Relaxed surfaces of VCuRb2S4 (Fddd)

Miller indices refer to the conventional cell with roughly a = 5.4 Å, b = 13.3 Å, c = 23.3 Å. A slab's termination, or an adsorbate's site, needn't be the most stable one. Unless it was free, the lattice is the bulk crystal's, which may come from another functional.

A (011) slab (4 Cu, 8 Rb, 16 S and 4 V atoms), relaxed in r2SCAN+rVV10 with the first 12 atoms held:
32
Lattice="5.3831 0 0 0 13.3658 0 0 0 25.7095" pbc="T T F"
S 4.621 0.14 10.469
S 3.453 6.823 10.469
S 0.584 4.675 11.691
S 2.108 11.358 11.691
Rb 2.019 1.55 12.016
Rb 0.673 8.233 12.016
Rb 3.364 5.283 13.694
Rb 4.71 11.966 13.694
S 4.799 2.158 14.019
S 3.276 8.841 14.019
S 1.93 0.01 15.24
S 0.762 6.693 15.24
Rb 0.735 2.006 8.175
Rb 1.957 8.689 8.175
S 0.554 5.567 8.254
S 2.137 12.25 8.254
S 3.443 3.414 9.527
S 4.632 10.097 9.527
Cu 2.005 5.136 9.964
V 4.702 5.123 9.973
Cu 0.687 11.819 9.964
V 3.372 11.806 9.973
V 0.681 1.711 15.737
Cu 3.378 1.697 15.745
V 2.011 8.393 15.737
Cu 4.696 8.38 15.745
S 1.94 3.419 16.182
S 0.751 10.102 16.182
S 4.829 1.267 17.455
Rb 4.648 4.827 17.534
S 3.246 7.949 17.455
Rb 3.426 11.51 17.534

A (001) slab (2 Cu, 4 Rb, 8 S and 2 V atoms), relaxed in r2SCAN+rVV10:
16
Lattice="5.3831 0 0 2.6915 6.6073 0 0 0 25.1026" pbc="T T F"
Rb 2.019 1.652 8.075
S 4.809 3.692 8.384
S 7.303 6.219 8.384
Cu 3.364 4.955 9.611
V 6.056 4.955 9.62
S 1.937 3.701 10.865
S 4.792 6.21 10.865
Rb 4.71 1.652 11.366
Rb 3.364 4.955 13.737
S 3.282 0.397 14.237
S 6.138 2.907 14.237
V 2.019 1.652 15.482
Cu 4.71 1.652 15.492
S 0.772 0.388 16.719
S 3.266 2.916 16.719
Rb 6.056 4.955 17.028

A (133) slab (8 Cu, 16 Rb, 32 S and 8 V atoms), relaxed in r2SCAN+rVV10 with the first 32 atoms held:
64
Lattice="10.4334 0 0 -4.1843 12.6939 0 0 0 30.281" pbc="T T F"
Cu -0.516 1.629 12.41
S 8.008 2.787 12.846
S 1.393 2.732 12.97
Rb 4.7 3.182 13.094
V 6.784 7.632 13.19
Rb -1.567 12.083 13.287
S 1.878 12.578 13.307
S 5.012 8.836 13.523
S 5.422 12.432 13.638
S -1.878 8.69 13.854
Rb 1.567 9.185 13.874
V 7.834 0.942 13.97
Rb -0.516 5.393 14.067
S 2.791 5.842 14.19
S 6.61 5.787 14.315
Cu 4.7 6.946 14.75
Cu 5.751 0.255 15.531
S 3.842 1.414 15.966
S 7.661 1.359 16.091
Rb 0.534 1.808 16.214
V 2.617 6.259 16.311
Rb 4.7 10.71 16.407
S -2.288 11.205 16.427
S 0.845 7.463 16.643
S 1.256 11.059 16.758
S 4.389 7.317 16.974
Rb 7.834 7.812 16.994
V -0.516 12.263 17.091
Rb 5.751 4.019 17.187
S -1.375 4.469 17.311
S 2.444 4.414 17.435
Cu 0.534 5.572 17.871
S 0.19 7.926 8.003
Cu 2.119 8.844 8.131
S 2.016 4.109 9.811
Rb -1.13 4.768 9.869
V 0.511 8.783 9.989
S 2.588 9.742 10.027
S -0.218 1.327 10.132
Rb 6.633 0.461 10.21
S -1.022 10.188 10.447
S 3.384 1.085 10.608
V 1.651 2.297 10.833
Rb 6.041 10.667 10.774
Rb 3.665 6.655 11.048
S 6.995 7.202 11.066
S 0.45 7.171 11.419
Cu -1.522 8.321 11.674
Cu -2.644 11.574 18.607
S 10.002 0.03 18.862
S 3.456 -0.001 19.215
Rb 6.787 0.546 19.233
V 8.8 4.904 19.448
Rb 0.226 9.228 19.507
S 7.067 6.116 19.673
S -3.144 9.707 19.834
S 0.236 5.874 20.149
Rb 3.819 6.739 20.071
S 3.679 10.153 20.254
V 5.756 11.112 20.292
Rb 1.148 2.433 20.412
S 8.435 3.092 20.47
Cu 4.148 11.051 22.15
S 6.077 11.969 22.278

A (111) slab (6 Cu, 12 Rb, 24 S and 6 V atoms), relaxed in r2SCAN+rVV10 with the first 20 atoms held:
48
Lattice="7.1345 0 0 1.0154 11.8828 0 0 0 30.5931" pbc="T T F"
Rb 6.887 9.133 12.606
S 1.61 6.087 12.824
S 0.447 2.658 12.894
Rb 3.32 11.495 13.113
Cu 5.872 1.271 13.469
Rb 5.872 5.292 14.331
S 3.948 8.304 14.274
S 4.162 2.3 14.561
V 2.305 6.951 14.687
S 7.515 11.568 14.974
S 7.796 8.015 15.619
V 4.856 0.748 15.906
S 2.999 5.399 16.032
Rb 1.289 2.407 16.262
S 4.229 11.279 16.319
Cu 1.289 6.428 17.124
Rb 4.856 8.087 17.48
S 6.714 5.042 17.699
S 5.551 1.612 17.769
Rb 1.289 10.449 17.987
S 3.67 6.217 8.384
Rb 5.277 11.848 8.458
Cu 0.74 2.393 8.81
S 5.875 8.884 9.038
Rb 0.652 6.395 9.442
S 6.149 3.34 9.623
V 4.324 7.636 9.807
S 1.549 0.847 10.035
S 2.7 8.883 10.606
V 6.925 1.807 11.034
S 5.348 0.399 11.44
Rb 3.386 3.685 11.401
S 5.19 6.447 11.44
Cu 3.333 7.481 12.276
Cu 3.828 0.219 18.317
S 1.971 1.253 19.153
Rb 3.775 4.014 19.192
S 1.813 7.301 19.153
V 7.371 5.892 19.559
S 5.477 10.699 19.987
S 5.612 6.853 20.558
V 2.837 0.063 20.786
S 1.012 4.359 20.97
Rb 6.509 1.305 21.151
S 2.301 10.698 21.555
Cu 6.422 5.307 21.783
Rb 2.899 7.734 22.135
S 3.491 1.482 22.209

A (113) slab (6 Cu, 12 Rb, 24 S and 6 V atoms), relaxed in r2SCAN+rVV10 with the first 18 atoms held:
48
Lattice="7.1345 0 0 3.0462 13.8169 0 0 0 27.8263" pbc="T T F"
S 7.769 3.62 11.492
S 7.488 7.172 12.142
Cu 1.263 1.605 12.341
S 6.687 0.105 12.389
S 5.151 9.765 12.679
Rb 4.83 3.032 13.259
S 4.202 6.428 13.299
V 5.845 7.839 13.389
Rb 6.861 12.646 13.519
Rb 2.278 9.265 14.307
V 0.247 0.256 14.437
S 1.89 1.667 14.527
Rb 1.263 5.063 14.567
S 3.988 12.146 15.148
S 6.54 7.99 15.437
Cu 4.83 6.49 15.485
S 5.739 0.922 15.684
S 5.457 4.474 16.334
S 2.216 9.407 7.961
S 1.285 2.782 8.123
Cu 3.008 4.045 8.114
S 7.443 12.299 8.369
Rb 6.979 6.014 9.103
S 6.069 9.108 9.13
V 7.878 10.366 9.122
Rb 5.74 1.234 9.38
Rb 4.265 11.793 9.558
S 3.929 4.339 10.021
V 2.163 2.921 10.162
Rb 3.325 7.879 10.533
S 2.847 1.007 10.837
S 8.612 10.591 11.207
Cu 6.827 9.183 11.285
Cu 9.446 12.728 16.542
S 7.661 11.32 16.619
S 3.245 7.088 16.989
Rb 2.767 0.216 17.293
V 3.929 5.173 17.664
S 2.164 3.755 17.805
Rb 4.873 10.118 18.268
Rb 7.487 6.86 18.446
Rb 6.248 2.08 18.724
V 8.395 11.546 18.704
S 3.07 12.803 18.697
S 8.83 9.613 19.458
Cu 3.084 4.05 19.713
S 4.808 5.313 19.703
S 6.922 12.504 19.865

A (103) slab (10 Cu, 20 Rb, 40 S and 10 V atoms), relaxed in r2SCAN+rVV10 with the first 36 atoms held:
80
Lattice="13.2146 0 0 0 14.1488 0 0 0 28.2151" pbc="T T F"
V 4.955 6.771 11.897
Cu 11.563 6.771 11.897
V 1.652 13.846 11.897
Cu 8.259 13.846 11.897
Rb 4.955 1.858 12.034
Rb 1.652 8.933 12.034
S 0.39 1.429 12.224
S 6.218 8.503 12.224
S 9.521 1.53 12.37
S 10.301 8.605 12.37
S 3.693 6.474 13.635
S 2.914 13.549 13.635
S 12.825 6.576 13.781
S 6.997 13.65 13.781
Rb 8.259 6.146 13.971
Rb 11.563 13.221 13.971
Cu 1.652 1.233 14.108
V 8.259 1.233 14.108
Cu 4.955 8.307 14.108
V 11.563 8.307 14.108
Rb 11.563 3.394 14.244
Rb 8.259 10.469 14.244
S 6.997 2.965 14.435
S 12.825 10.039 14.435
S 2.914 3.066 14.581
S 3.693 10.141 14.581
S 9.521 0.936 15.845
S 10.301 8.01 15.845
S 0.39 1.037 15.991
S 6.218 8.112 15.991
Rb 4.955 0.608 16.181
Rb 1.652 7.682 16.181
V 1.652 2.769 16.318
Cu 8.259 2.769 16.318
V 4.955 9.844 16.318
Cu 11.563 9.844 16.318
S 10.096 5.661 8.036
S 9.725 12.736 8.036
S 12.44 3.475 9.343
S 7.382 10.549 9.343
Rb 8.701 2.831 9.386
Rb 11.121 9.905 9.386
V 11.397 5.292 9.659
V 8.425 12.367 9.659
Cu 4.891 5.499 9.761
Cu 1.716 12.573 9.761
Rb 11.603 0.348 9.917
Rb 8.219 7.423 9.917
S 12.79 6.98 9.986
S 7.031 14.054 9.986
S 2.944 0.12 10.153
S 3.663 7.194 10.153
S 6.188 4.964 11.372
S 0.419 12.038 11.372
S 10.167 5.026 11.478
S 9.655 12.1 11.478
Rb 1.415 4.688 11.555
Rb 5.192 11.762 11.555
S 9.655 4.515 16.738
Rb 5.192 4.853 16.66
S 10.167 11.589 16.738
Rb 1.415 11.927 16.66
S 0.419 4.577 16.843
S 6.188 11.651 16.843
S 2.944 2.346 18.062
S 3.663 9.421 18.062
S 7.031 2.561 18.229
S 12.79 9.635 18.229
Rb 11.603 2.118 18.298
Rb 8.219 9.192 18.298
Cu 1.716 4.041 18.455
Cu 4.891 11.116 18.455
V 8.425 4.248 18.556
V 11.397 11.323 18.556
Rb 11.121 6.71 18.829
Rb 8.701 13.784 18.829
S 7.382 6.066 18.872
S 12.44 13.14 18.872
S 9.725 3.879 20.18
S 10.096 10.954 20.18

A (123) slab (12 Cu, 24 Rb, 48 S and 12 V atoms), relaxed in r2SCAN+rVV10 with the first 38 atoms held:
96
Lattice="14.1488 0 0 -6.1442 15.8992 0 0 0 29.3763" pbc="T T F"
S 5.431 11.164 12.363
S 3.997 14.41 12.675
S 1.429 2.567 12.796
S 1.968 11.528 12.906
S 7.404 15.584 13.028
S 12.114 2.93 13.34
S 0.33 14.936 13.461
Rb 8.933 1.623 13.656
Rb 0.322 5.598 13.656
V -0.303 1.7 13.77
V 5.235 5.674 13.77
Cu -3.375 9.649 13.77
Cu 2.163 13.624 13.77
Rb 4.61 1.776 13.883
Rb 10.148 5.75 13.883
S -1.542 8.337 14.078
S 6.967 4.443 14.2
S 5.533 7.689 14.512
S -3.179 11.745 14.633
S 3.504 4.807 14.743
S 8.94 8.863 14.865
S 7.506 12.109 15.177
S 1.866 8.215 15.298
Rb 4.325 10.802 15.493
Rb -4.286 14.777 15.493
Cu 12.31 2.929 15.607
Cu 3.699 6.903 15.607
V 9.238 10.878 15.607
V 0.627 14.853 15.607
Rb 0.002 10.954 15.72
Rb 5.54 14.929 15.72
S -0.006 1.617 15.915
S 2.359 13.622 16.037
S 7.069 0.969 16.349
S -1.643 5.025 16.47
S -1.105 13.986 16.58
S 10.477 2.143 16.702
S 9.042 5.388 17.014
S 7.493 3.011 8.171
S -1.898 15.061 8.954
Rb 4.264 2.481 9.179
S -4.921 13.334 9.321
S 1.124 0.917 9.561
S 3.415 12.557 9.714
V -3.789 15.021 9.928
Rb 6.199 15.06 9.945
Rb 1.327 15.301 9.927
V 8.22 2.983 10.121
Rb 12.722 3.182 10.203
Cu -0.39 7.421 10.174
Cu 5.124 11.379 10.247
S 9.899 1.617 10.297
S 8.716 4.989 10.865
S 0.006 9.352 10.989
S -2.002 6.386 11.119
S 6.582 2.191 11.367
S -3.526 9.624 11.486
Rb -1.348 12.471 11.461
S 4.946 5.741 11.622
Cu 1.165 0.574 11.833
Rb 7.593 7.993 11.786
V -1.79 8.448 11.937
V 3.651 12.45 11.922
Cu 6.793 4.399 11.955
S -3.34 14.923 12.093
Rb 3.139 8.539 12.182
Rb 8.647 12.431 12.25
Rb 5.826 4.121 17.126
Rb -2.815 8.014 17.194
S 3.665 1.629 17.283
V 2.115 8.104 17.44
Cu 7.68 12.153 17.421
Cu 5.303 0.08 17.543
V 10.822 4.103 17.455
Rb 6.88 8.559 17.591
S 9.527 10.812 17.754
Rb 1.672 4.082 17.915
S 3.85 6.929 17.89
S 7.891 14.362 18.01
S 2.327 10.166 18.257
S 0.318 7.2 18.387
S 5.757 11.564 18.511
Cu 9.349 5.173 19.13
S 4.574 14.936 19.08
Cu 0.714 9.131 19.203
Rb 1.751 13.37 19.174
V 6.253 13.57 19.255
Rb 13.146 1.252 19.449
V 4.113 1.531 19.448
Rb 8.274 1.492 19.432
S 11.058 3.996 19.662
S -0.8 15.635 19.816
S 5.245 3.219 20.055
Rb -3.939 14.071 20.197
S 2.222 1.492 20.422
S 6.98 13.541 21.205

A (123) slab (18 Cu, 36 Rb, 72 S and 18 V atoms), relaxed in r2SCAN+rVV10 with the first 44 atoms held:
144
Lattice="14.1488 0 0 -6.1442 15.8992 0 0 0 34.8873" pbc="T T F"
S 7.506 12.109 15.177
S 1.866 8.215 15.298
Rb 4.325 10.802 15.493
Rb -4.286 14.777 15.493
Cu 12.31 2.929 15.607
Cu 3.699 6.903 15.607
V 9.238 10.878 15.607
V 0.627 14.853 15.607
Rb 0.002 10.954 15.72
Rb 5.54 14.929 15.72
S -0.006 1.617 15.915
S 2.359 13.622 16.037
S 7.069 0.969 16.349
S -1.643 5.025 16.47
S -1.105 13.986 16.58
S 10.477 2.143 16.702
S 9.042 5.388 17.014
S 3.402 1.495 17.135
Rb 5.861 4.081 17.33
Rb -2.75 8.056 17.33
Cu 5.235 0.183 17.444
V 10.774 4.157 17.444
V 2.163 8.132 17.444
Cu 7.702 12.107 17.444
Rb 1.538 4.234 17.557
Rb 7.076 8.208 17.557
S 9.535 10.795 17.752
S 3.895 6.901 17.874
S 2.46 10.147 18.186
S 7.897 14.203 18.307
S 0.431 7.265 18.417
S 5.868 11.321 18.539
S 4.434 14.567 18.851
S -1.206 10.673 18.972
Rb 12.935 1.336 19.167
Rb 1.252 13.26 19.167
V 3.699 1.412 19.281
Cu 9.238 5.386 19.281
Cu 0.627 9.361 19.281
V 6.166 13.336 19.281
Rb 8.612 1.488 19.394
Rb -3.07 13.412 19.394
S 11.071 4.074 19.589
S 5.431 0.181 19.711
S 7.367 2.943 8.201
S -1.993 15.169 8.933
S -4.987 13.405 9.294
Rb 4.155 2.617 9.415
Rb 1.244 15.478 9.373
S 1.048 0.987 9.557
S 3.248 12.738 9.676
Cu 4.885 11.388 9.93
V -3.87 15.089 9.922
Rb 6.138 15.066 9.898
V 8.175 2.942 10.13
S 9.875 1.593 10.242
Rb 12.661 3.219 10.217
Cu -0.375 7.432 10.172
S 8.674 4.948 10.843
S -0.012 9.383 10.955
S -1.97 6.383 11.13
S 6.602 2.121 11.432
Rb -1.356 12.529 11.427
S -3.539 9.615 11.464
S 4.906 5.639 11.617
Cu 1.128 0.673 11.819
Rb 7.549 7.976 11.756
V 3.659 12.4 11.837
V -1.788 8.457 11.925
Cu 6.788 4.344 11.993
S 5.415 10.957 11.958
S -3.426 14.964 12.093
Rb 3.067 8.466 12.188
Rb 8.579 12.403 12.206
S 4.13 14.271 12.729
S 1.382 2.671 12.8
S 1.967 11.539 12.838
S 7.314 15.709 12.953
S 12.083 3.026 13.368
S 0.336 14.886 13.466
Rb 9.024 1.534 13.563
Cu -3.384 9.642 13.737
Rb 4.473 1.679 13.841
V -0.331 1.77 13.762
Rb 0.306 5.579 13.834
V 5.218 5.652 13.764
Cu 2.201 13.604 13.772
Rb 10.138 5.706 13.852
S -1.531 8.349 14.06
S 6.978 4.503 14.238
S 5.498 7.707 14.451
S -3.177 11.732 14.629
S 3.51 4.788 14.791
S 8.934 8.865 14.843
S 4.003 3.425 20.044
S 9.427 7.502 20.096
S 1.965 0.558 20.259
S 7.439 4.583 20.436
S 5.959 7.787 20.65
S 0.32 3.941 20.827
Rb 2.799 6.584 21.035
Rb 8.464 10.611 21.046
Cu 2.172 2.648 21.15
V 7.719 6.638 21.123
Rb -1.518 6.711 21.054
V -0.881 10.519 21.125
Cu 4.592 14.585 21.115
Rb 3.913 10.756 21.325
S 6.457 13.303 21.422
S 0.854 9.264 21.52
S -0.521 12.48 21.934
S 10.97 0.75 22.049
S -2.594 9.619 22.087
S 2.662 13.918 22.158
Rb 9.87 3.824 22.7
Rb -1.786 15.786 22.682
S -3.93 13.225 22.795
S 7.522 1.333 22.93
Cu 6.149 7.946 22.894
V 0.576 3.833 22.962
Rb 5.388 4.314 23.131
Cu -2.34 11.616 23.069
V 3.134 15.789 23.051
S 8.031 6.651 23.27
S 2.328 2.675 23.423
S 6.335 10.169 23.455
Rb -6 15.66 23.46
S 0.758 5.907 23.758
S 12.949 2.907 23.933
S 4.263 7.341 24.045
S 3.062 10.697 24.645
Cu -0.836 4.858 24.716
Rb 0.276 9.071 24.67
V 4.762 9.347 24.757
Cu 8.052 0.902 24.957
V -3.486 13.1 24.966
Rb 0.655 13.123 24.989
S 3.545 15.451 25.211
S -2.259 11.303 25.33
Rb 8.782 9.672 25.473
Rb 5.549 12.711 25.514
S -2.369 14.784 25.593
S 8.786 13.02 25.955
S 5.57 9.347 26.686

A (112) slab (10 Cu, 20 Rb, 40 S and 10 V atoms), relaxed in r2SCAN+rVV10 with the first 36 atoms held:
80
Lattice="7.1345 0 0 -3.0729 25.2856 0 0 0 29.5921" pbc="T T F"
S 6.193 2.486 12.38
S -1.396 21.515 12.531
S -1.677 25.125 12.479
S 0.942 18.868 12.631
Rb 1.784 9.567 12.982
Rb -0.768 15.888 12.982
S 3.641 6.536 13.354
S 1.156 12.923 13.506
Cu 0.768 1.686 13.651
Cu 5.351 8.008 13.651
V 2.799 14.329 13.651
V 0.247 20.651 13.651
S 1.89 22.057 13.796
S 2.478 3.158 13.947
Rb 4.335 0.127 14.32
Rb 3.814 19.091 14.32
S 2.104 16.111 14.671
S 4.723 9.855 14.822
S 4.442 13.465 14.77
S -0.074 7.209 14.921
Rb 5.351 4.228 15.272
Rb -2.305 23.193 15.272
S -0.447 20.162 15.645
S 0.141 1.263 15.796
V 1.784 2.669 15.941
V -0.768 8.991 15.941
Cu 3.814 15.312 15.941
Cu 1.263 21.633 15.941
S 0.875 10.397 16.086
S -1.61 16.784 16.238
Rb 2.799 7.431 16.61
Rb 0.247 13.753 16.61
S 1.089 4.451 16.961
S 3.427 1.805 17.061
S 0.635 23.48 17.113
S 2.973 20.834 17.212
S -1.242 17.739 7.414
Rb 2.247 18.116 7.743
S 4.279 20.795 8.055
V -1.545 19.278 8.811
Cu 3.081 25.219 9.126
S 0.642 1.307 9.349
S 0.344 20.262 9.28
Rb -0.918 23.175 9.654
S 4.831 5.391 10.269
S 2.821 8.211 10.327
S 4.751 18.392 10.672
Rb 3.405 2.488 10.772
Rb 2.893 21.099 10.912
S 2.168 24.616 10.963
V 6.95 0.754 11.336
V 4.34 7.148 11.327
Cu -0.65 19.712 11.301
S -1.024 8.46 11.545
Cu 1.887 13.402 11.539
Rb 0.787 5.659 11.631
S 3.513 14.776 11.584
Rb 5.219 11.557 12.025
Rb 3.947 11.763 17.567
S 5.652 8.544 18.008
S 3.055 14.86 18.047
Rb 1.244 17.661 17.961
Cu 0.144 9.918 18.053
Cu 2.68 3.608 18.291
V 4.825 16.172 18.265
V 2.215 22.565 18.257
S 3.924 23.99 18.629
Rb 6.272 2.221 18.68
Rb -1.374 20.832 18.82
S 4.414 4.927 18.92
S -0.791 15.109 19.265
S 4.334 17.929 19.323
Rb 2.949 0.145 19.938
S 1.389 22.012 20.243
S 1.686 3.058 20.312
Cu 3.012 23.387 20.466
V 3.576 4.042 20.781
S 4.886 2.525 21.537
Rb -0.216 5.204 21.849
S 3.273 5.58 22.178

A (112) slab (16 Cu, 32 Rb, 64 S and 16 V atoms), relaxed in r2SCAN+rVV10 with the first 38 atoms held:
128
Lattice="7.1345 0 0 -3.0729 25.2856 0 0 0 36.4641" pbc="T T F"
S 0.141 1.263 15.796
V 1.784 2.669 15.941
V -0.768 8.991 15.941
Cu 3.814 15.312 15.941
Cu 1.263 21.633 15.941
S 0.875 10.397 16.086
S -1.61 16.784 16.238
Rb 2.799 7.431 16.61
Rb 0.247 13.753 16.61
S 1.089 4.451 16.961
S 3.427 1.805 17.061
S 0.635 23.48 17.113
S 2.973 20.834 17.212
Rb 3.814 11.533 17.563
Rb 1.263 17.854 17.563
S 5.672 8.502 17.936
S 3.187 14.888 18.087
Cu 2.799 3.652 18.232
Cu 0.247 9.974 18.232
V 4.83 16.295 18.232
V 2.278 22.616 18.232
S 3.921 24.023 18.377
S 4.509 5.124 18.528
Rb 6.366 2.093 18.901
Rb -1.289 21.057 18.901
S 4.135 18.077 19.252
S -0.38 11.821 19.403
S -0.662 15.431 19.351
S 1.957 9.174 19.503
Rb 0.247 6.194 19.854
Rb -0.274 25.159 19.854
S 1.583 22.128 20.226
S 2.171 3.228 20.378
V 3.814 4.635 20.523
V 1.263 10.956 20.523
Cu -1.289 17.278 20.523
Cu 3.293 23.599 20.523
S 2.906 12.363 20.668
S -1.201 17.689 7.547
Rb 2.316 18.051 7.887
S 4.338 20.778 8.08
V -1.495 19.282 8.881
Cu 3.129 25.217 9.058
S 0.792 1.179 9.28
S 0.408 20.254 9.323
Rb -0.83 23.197 9.615
S 4.669 5.492 10.196
S 2.925 8.531 10.355
Rb 3.455 2.538 10.796
S 4.771 18.474 10.768
Rb 2.942 21.225 10.935
S 2.141 24.715 10.888
V 7.013 0.748 11.261
Rb 0.853 5.75 11.285
V 4.329 7.27 11.304
Cu -0.579 19.757 11.344
Cu 1.889 13.521 11.411
S -0.949 8.417 11.548
S 3.568 14.827 11.562
Rb 5.047 11.404 11.913
S 6.381 2.55 12.237
S -1.296 21.585 12.547
S -1.725 25.052 12.47
S 0.992 18.914 12.714
Rb -0.776 16.155 12.796
Rb 1.716 9.443 13.156
S 3.565 6.683 13.302
S 1.029 12.94 13.274
Cu 0.797 1.649 13.64
V 2.789 14.336 13.585
Cu 5.376 8.016 13.652
V 0.295 20.698 13.691
S 2.489 3.147 13.947
S 1.948 22.116 13.854
Rb 3.9 19.122 14.211
Rb 4.378 0.136 14.291
S 2.117 16.099 14.612
S 4.364 13.433 14.721
S 4.733 9.875 14.829
S -0.096 7.201 14.95
Rb 5.357 4.346 15.164
Rb -2.277 23.179 15.315
S -0.454 20.194 15.674
S 0.427 18.717 20.79
Rb 2.25 15.733 21.149
Rb 4.824 9.279 21.3
S 3.142 6.425 21.514
S 5.447 3.75 21.635
S 5.817 0.193 21.743
S -2.144 22.813 21.852
Rb -1.332 13.489 22.173
Rb 3.207 19.79 22.253
S 0.557 10.479 22.517
S -1.975 16.796 22.61
Cu 4.804 5.61 22.812
Cu 2.25 11.977 22.824
V -0.322 18.213 22.773
V -2.816 24.576 22.879
S 2.017 0.686 23.19
S -0.519 6.943 23.162
Rb 1.33 4.183 23.308
Rb 0.75 22.757 23.668
S -1.019 19.997 23.75
S 1.269 17.326 23.917
S 1.698 13.86 23.994
S 3.8 11.076 24.227
Rb 5.134 2.222 24.552
S 3.995 5.209 24.916
S 3.54 24.084 24.902
Cu 1.157 0.105 25.053
Cu 0.552 19.154 25.12
V 5.852 6.356 25.16
Rb 2.193 7.876 25.18
V 3.167 12.878 25.203
Rb 4.166 17.686 25.529
S 4.967 14.196 25.576
Rb -0.409 11.087 25.668
S 2.336 20.438 25.696
S 0.121 5.095 26.109
S 5.511 8.134 26.268
Rb 0.804 15.715 26.849
S -0.434 18.657 27.141
S 2.254 12.446 27.185
Cu 3.978 13.694 27.406
V 1.469 19.63 27.583
S 2.77 18.133 28.384
Rb -2.343 20.861 28.577
S 1.174 21.223 28.917
